Relaxed crystal structures

Cu3Mn3O8 (P43212), relaxed in r2SCAN+U:
{"group": "P4_32_12", "cell": {"a": 8.384, "c": 8.138}, "sites": [["Cu", "4a", 0.1202, 0.1202, 0], ["Cu", "8b", 0.0046, 0.7583, 0.8636], ["Mn", "4a", 0.6333, 0.6333, 0], ["Mn", "8b", 0.1179, 0.3741, 0.7474], ["O", "8b", 0.0953, 0.143, 0.7591], ["O", "8b", 0.1, 0.3781, 0.9773], ["O", "8b", 0.1165, 0.6359, 0.2587], ["O", "8b", 0.1321, 0.8436, 0.4849]]}
